Relaxed structures from a DFT study of these cases:
- the reaction O-H* + MoCl5 → O-MoCl4* + HCl at a full inhibitor layer of trimethoxy(propyl)silane (bound by Si(nPr)(OMe)3 + H* → SiC5H13O2* + CH4O; 2.8 per nm²), less one molecule per cell, on amorphous SiO2 with 4.1 OH per nm²
- MoCl5 adsorbed on a full inhibitor layer of trimethoxy(propyl)silane (bound by Si(nPr)(OMe)3 + H* → SiC5H13O2* + CH4O; 2.8 per nm²), less one molecule per cell, on amorphous SiO2 with 4.1 OH per nm²
- the reaction O-H* + MoCl5 → O-MoCl4* + HCl at a full inhibitor layer of trimethoxy(propyl)silane (bound by Si(nPr)(OMe)3 + H* → SiC5H13O2* + CH4O; 2.8 per nm²) on amorphous SiO2 with 4.1 OH per nm²
- the reaction O-[C5H13O2Si]* + MoCl5 → O-MoCl4* + [C5H13O2Si]Cl at a full inhibitor layer of trimethoxy(propyl)silane (bound by Si(nPr)(OMe)3 + H* → SiC5H13O2* + CH4O; 2.8 per nm²), less one molecule per cell, on amorphous SiO2 with 4.1 OH per nm²
- the reaction O-[C5H13O2Si]* + MoCl5 → O-MoCl4* + [C5H13O2Si]Cl at a full inhibitor layer of trimethoxy(propyl)silane (bound by Si(nPr)(OMe)3 + H* → SiC5H13O2* + CH4O; 2.8 per nm²) on amorphous SiO2 with 4.1 OH per nm²
- MoCl5 adsorbed on a full inhibitor layer of trimethoxy(propyl)silane (bound by Si(nPr)(OMe)3 + H* → SiC5H13O2* + CH4O; 2.8 per nm²) on amorphous SiO2 with 4.1 OH per nm²

They can include metastable forms and reference structures, such as a clean host or a free molecule. Learned potentials proposed many of the starting structures, and made any amorphous part.

A slab (C15Cl5H48MoO66Si32, net moment 1 μB), relaxed in r2SCAN+rVV10 with the first 34 atoms held:
167
Lattice="12.0481 0 0 -0.1842 12.0409 0 0 0 30" pbc="T T F"
H 6.495 8.504 6
H 1.397 2.37 6.221
H 5.891 4.253 6.189
H 11.44 11.547 6.235
O 0.269 11.591 6.618
O 0.771 2.226 6.933
O 8.161 3.645 7.092
H 10.633 4.226 7.212
Si 6.606 3.958 7.436
Si 6.571 8.685 7.449
Si 0.771 0.764 7.654
O 7.192 10.182 7.744
H 2.94 4.14 7.884
Si 9.444 3.98 8.027
O 5.941 2.668 8.148
O 7.549 7.546 8.092
O 5.076 8.57 8.086
O 2.237 0.405 8.21
O 6.488 5.182 8.481
O 9.145 0.083 8.704
O 11.695 0.874 8.784
O 9.067 5.368 8.81
O 3.884 10.753 8.875
O 9.703 2.679 8.951
Si 7.654 6.183 8.968
Si 7.948 10.878 9.001
Si 3.326 0.06 9.346
Si 10.2 1.178 9.301
Si 4.285 9.267 9.312
O 8.806 9.659 9.647
O 2.968 8.441 9.835
O 6.863 11.426 10.101
O 5.329 9.28 10.562
O 2.308 11.819 10.685
Si 3.001 4.304 9.335
O 2.979 5.896 9.508
O 4.467 1.166 9.662
Si 5.358 2.519 9.66
O 4.373 3.749 9.987
O 1.788 3.597 10.147
O 7.305 6.466 10.513
Si 2.829 7.037 10.612
O 6.539 2.631 10.772
O 10.367 1.113 10.903
Si 9.206 9.478 11.212
O 1.405 6.803 11.369
O 10.687 10.026 11.47
O 11.739 3.302 11.59
O 4.121 7.054 11.613
Si 1.306 3.334 11.673
O 9.031 7.96 11.723
Si 7.126 11.488 11.719
O 9.052 3.177 11.757
Si 10.465 2.369 11.939
Si 4.993 8.406 11.919
O 7.964 0.873 12.03
Si 7.615 2.446 11.97
Si 7.693 7.072 11.95
Si 1.995 0.316 12.114
O 8.18 10.346 12.096
O 1.979 1.945 12.211
O 0.314 11.85 12.348
O 6.427 7.944 12.515
O 1.76 4.577 12.647
Si 1.231 6.11 12.844
Si 11.416 10.628 12.781
O 5.931 11.314 12.805
O 4.046 9.294 12.881
O 8.025 5.903 12.997
O 2.765 11.649 13.209
O 0.276 9.38 13.28
O 10.752 1.809 13.416
O 7.065 2.809 13.448
O 11.821 6.011 13.575
O 1.975 7.227 13.778
O 10.352 11.25 13.844
Si 3.376 10.336 13.926
H 4.205 5.148 14.005
H 3.779 3.437 14.229
Si 1.164 8.542 14.342
Si 10.278 0.7 14.49
O 9.405 4.239 14.489
Si 8.628 5.66 14.473
Si 5.935 11.37 14.452
H 5.218 7.889 14.605
C 4.045 4.361 14.744
O 8.738 1.076 14.825
Si 7.372 1.97 14.83
O 9.696 6.86 14.82
O 2.302 9.553 14.853
H 1.752 0.741 14.992
O 6.212 0.846 14.959
Si 11.279 6.616 14.995
O 4.491 10.848 14.952
O 7.016 10.384 15.134
H 1.929 2.477 15.318
H 4.968 4.203 15.306
H 9.69 3.915 15.363
O 0.076 7.944 15.389
H 9.554 9.217 15.545
O 2.958 4.736 15.601
O 7.457 5.633 15.592
C 2.107 1.476 15.72
C 5.194 7.709 15.678
O 11.137 0.807 15.835
H 4.991 6.654 15.845
H 3.18 1.323 15.858
H 7.318 3.887 16.042
H 7.209 6.504 15.983
O 7.202 2.924 16.104
H 4.397 8.295 16.135
O 11.475 5.647 16.316
O 6.469 8.005 16.256
H 9.915 10.639 16.532
Si 6.921 9.572 16.57
C 9.616 9.595 16.565
O 0.353 10.893 16.723
Si 0.106 0.406 17.045
O 1.442 1.336 16.968
H 4.865 2.485 17.07
H 10.366 9.035 17.121
Si 3.077 5.071 17.177
O 8.374 9.484 17.248
H 1.419 9.241 17.275
O 2.888 6.667 17.397
H 2.323 10.771 17.392
Cl 9.986 3.405 17.467
H 4.719 10.055 17.517
C 1.349 10.293 17.544
H 5.45 4.828 17.653
H 5.776 11.429 17.673
C 5.745 10.337 17.778
H 9.354 0.574 18.023
C 4.679 2.845 18.085
Cl 1.4 4.154 18.084
C 4.539 4.374 18.069
Mo 11.04 5.424 18.101
Cl 9.055 6.457 18.24
H 3.74 2.389 18.415
H 3.001 8.364 18.527
C 3.35 7.334 18.571
H 4.443 7.329 18.608
H 1.081 10.356 18.605
C 11.408 0.634 18.721
H 6.765 2.859 18.677
Cl 0.035 7.352 18.811
C 9.94 0.209 18.876
H 9.681 11.159 18.85
H 5.957 1.321 18.955
H 11.507 1.697 18.964
C 5.823 2.404 18.99
H 4.476 4.746 19.1
C 6.047 9.942 19.231
H 6.119 8.852 19.314
H 12.026 0.108 19.458
H 2.949 6.874 19.478
H 7.035 10.319 19.508
H 5.632 2.685 20.029
H 4.004 10.076 19.958
C 9.324 0.74 20.164
H 9.346 1.833 20.174
Cl 11.148 4.542 20.213
C 4.998 10.461 20.206
H 4.94 11.552 20.174
H 8.284 0.426 20.272
H 9.877 0.387 21.038
H 5.224 10.168 21.233

A slab (C10Cl4H35MoO64Si31, net moment 1 μB), relaxed in r2SCAN+rVV10 with the first 34 atoms held:
145
Lattice="12.0481 0 0 -0.1842 12.0409 0 0 0 30" pbc="T T F"
H 6.495 8.504 6
H 1.397 2.37 6.221
H 5.891 4.253 6.189
H 11.44 11.547 6.235
O 0.269 11.591 6.618
O 0.771 2.226 6.933
O 8.161 3.645 7.092
H 10.633 4.226 7.212
Si 6.606 3.958 7.436
Si 6.571 8.685 7.449
Si 0.771 0.764 7.654
O 7.192 10.182 7.744
H 2.94 4.14 7.884
Si 9.444 3.98 8.027
O 5.941 2.668 8.148
O 7.549 7.546 8.092
O 5.076 8.57 8.086
O 2.237 0.405 8.21
O 6.488 5.182 8.481
O 9.145 0.083 8.704
O 11.695 0.874 8.784
O 9.067 5.368 8.81
O 3.884 10.753 8.875
O 9.703 2.679 8.951
Si 7.654 6.183 8.968
Si 7.948 10.878 9.001
Si 3.326 0.06 9.346
Si 10.2 1.178 9.301
Si 4.285 9.267 9.312
O 8.806 9.659 9.647
O 2.968 8.441 9.835
O 6.863 11.426 10.101
O 5.329 9.28 10.562
O 2.308 11.819 10.685
Si 3.012 4.303 9.329
O 3.027 5.898 9.472
O 4.47 1.161 9.659
Si 5.359 2.514 9.662
O 4.372 3.74 9.988
O 1.787 3.622 10.146
O 7.313 6.461 10.519
Si 2.857 7.027 10.581
O 6.529 2.625 10.784
O 10.347 1.112 10.901
Si 9.188 9.474 11.217
O 1.411 6.795 11.288
O 10.666 10.029 11.468
O 11.723 3.3 11.556
O 4.125 7.049 11.604
Si 1.29 3.332 11.662
O 9.02 7.959 11.739
Si 7.11 11.487 11.719
O 9.028 3.184 11.759
Si 10.444 2.38 11.919
Si 4.988 8.403 11.926
O 7.954 0.868 12.036
Si 7.598 2.44 11.989
Si 7.684 7.062 11.966
Si 1.983 0.315 12.111
O 8.161 10.343 12.1
O 1.965 1.946 12.2
O 0.291 11.867 12.301
O 6.417 7.936 12.525
O 1.712 4.581 12.646
Si 1.184 6.12 12.748
Si 11.411 10.645 12.759
O 5.896 11.316 12.785
O 4.019 9.276 12.886
O 8.019 5.899 13.021
O 2.708 11.629 13.236
O 11.71 6.094 13.344
O 0.281 9.401 13.25
O 10.73 1.834 13.397
O 7.054 2.785 13.474
O 1.911 7.196 13.74
O 10.373 11.269 13.844
Si 3.34 10.311 13.935
Si 1.127 8.527 14.311
Si 5.911 11.341 14.434
Si 10.273 0.72 14.468
Si 8.552 5.625 14.522
O 9.344 4.206 14.557
O 8.724 1.028 14.807
Si 7.365 1.93 14.846
Si 11.249 6.572 14.83
O 9.667 6.781 14.885
O 2.27 9.511 14.864
O 4.468 10.818 14.949
O 6.205 0.806 14.97
H 1.798 1.644 15.089
H 4.331 7.561 15.078
O 6.998 10.327 15.062
O 0.001 7.903 15.307
H 9.786 9.323 15.334
H 9.522 3.868 15.447
O 7.365 5.608 15.61
O 11.136 0.919 15.799
H 6.937 6.471 15.837
H 2.901 0.594 16.014
O 11.718 5.424 15.953
O 6.137 7.921 16.028
C 2.289 1.499 16.057
O 7.32 2.864 16.148
H 7.154 3.818 16.074
C 4.735 7.646 16.088
H 2.943 2.351 16.246
Si 6.884 9.348 16.386
C 9.553 9.544 16.373
H 9.44 10.625 16.48
H 4.592 6.698 16.607
H 4.196 8.429 16.624
O 0.237 10.964 16.743
O 8.374 8.858 16.775
H 10.374 9.215 17.005
Si 0.015 0.48 17.062
O 1.34 1.425 17.113
H 0.955 9.172 17.425
H 5.001 10.477 17.472
H 2.088 10.529 17.593
Cl 1.819 6.588 17.69
C 1.037 10.231 17.665
Mo 11.865 5.393 17.764
C 6.022 10.218 17.773
H 9.165 0.461 17.9
Cl 9.886 4.158 17.914
H 6.528 11.179 17.934
C 11.169 0.725 18.661
H 0.698 10.376 18.696
H 9.625 11.078 18.698
C 9.76 0.129 18.759
H 11.106 1.808 18.811
Cl 10.912 7.049 18.925
H 5.578 8.42 18.899
Cl 0.862 3.861 19.012
C 6.001 9.415 19.08
H 7.028 9.247 19.417
H 11.792 0.356 19.485
H 4.158 10.236 19.872
C 9.051 0.533 20.045
H 8.053 0.095 20.106
H 8.947 1.618 20.103
C 5.2 10.109 20.175
H 5.603 11.102 20.384
H 9.616 0.204 20.921
H 5.211 9.537 21.104

A molecule (C5ClH13O2Si), relaxed in r2SCAN+rVV10:
22
C5ClH13O2Si
Si -0.755 0.431 -0.566
C 1.011 -2.386 2.017
C 0.872 -1.362 0.898
C -0.562 -0.831 0.766
H 2.034 -2.756 2.096
H 0.735 -1.951 2.98
H 0.356 -3.243 1.843
H 1.556 -0.527 1.077
H 1.181 -1.807 -0.052
H -1.256 -1.654 0.565
H -0.891 -0.39 1.714
C -0.358 0.457 -3.225
O -0.362 -0.241 -1.985
H -1.367 0.79 -3.482
H -0.005 -0.23 -3.992
H 0.306 1.323 -3.181
C 0.032 2.695 0.675
O 0.188 1.744 -0.367
H 0.83 3.43 0.578
H -0.933 3.201 0.599
H 0.109 2.223 1.659
Cl -2.722 1.085 -0.616
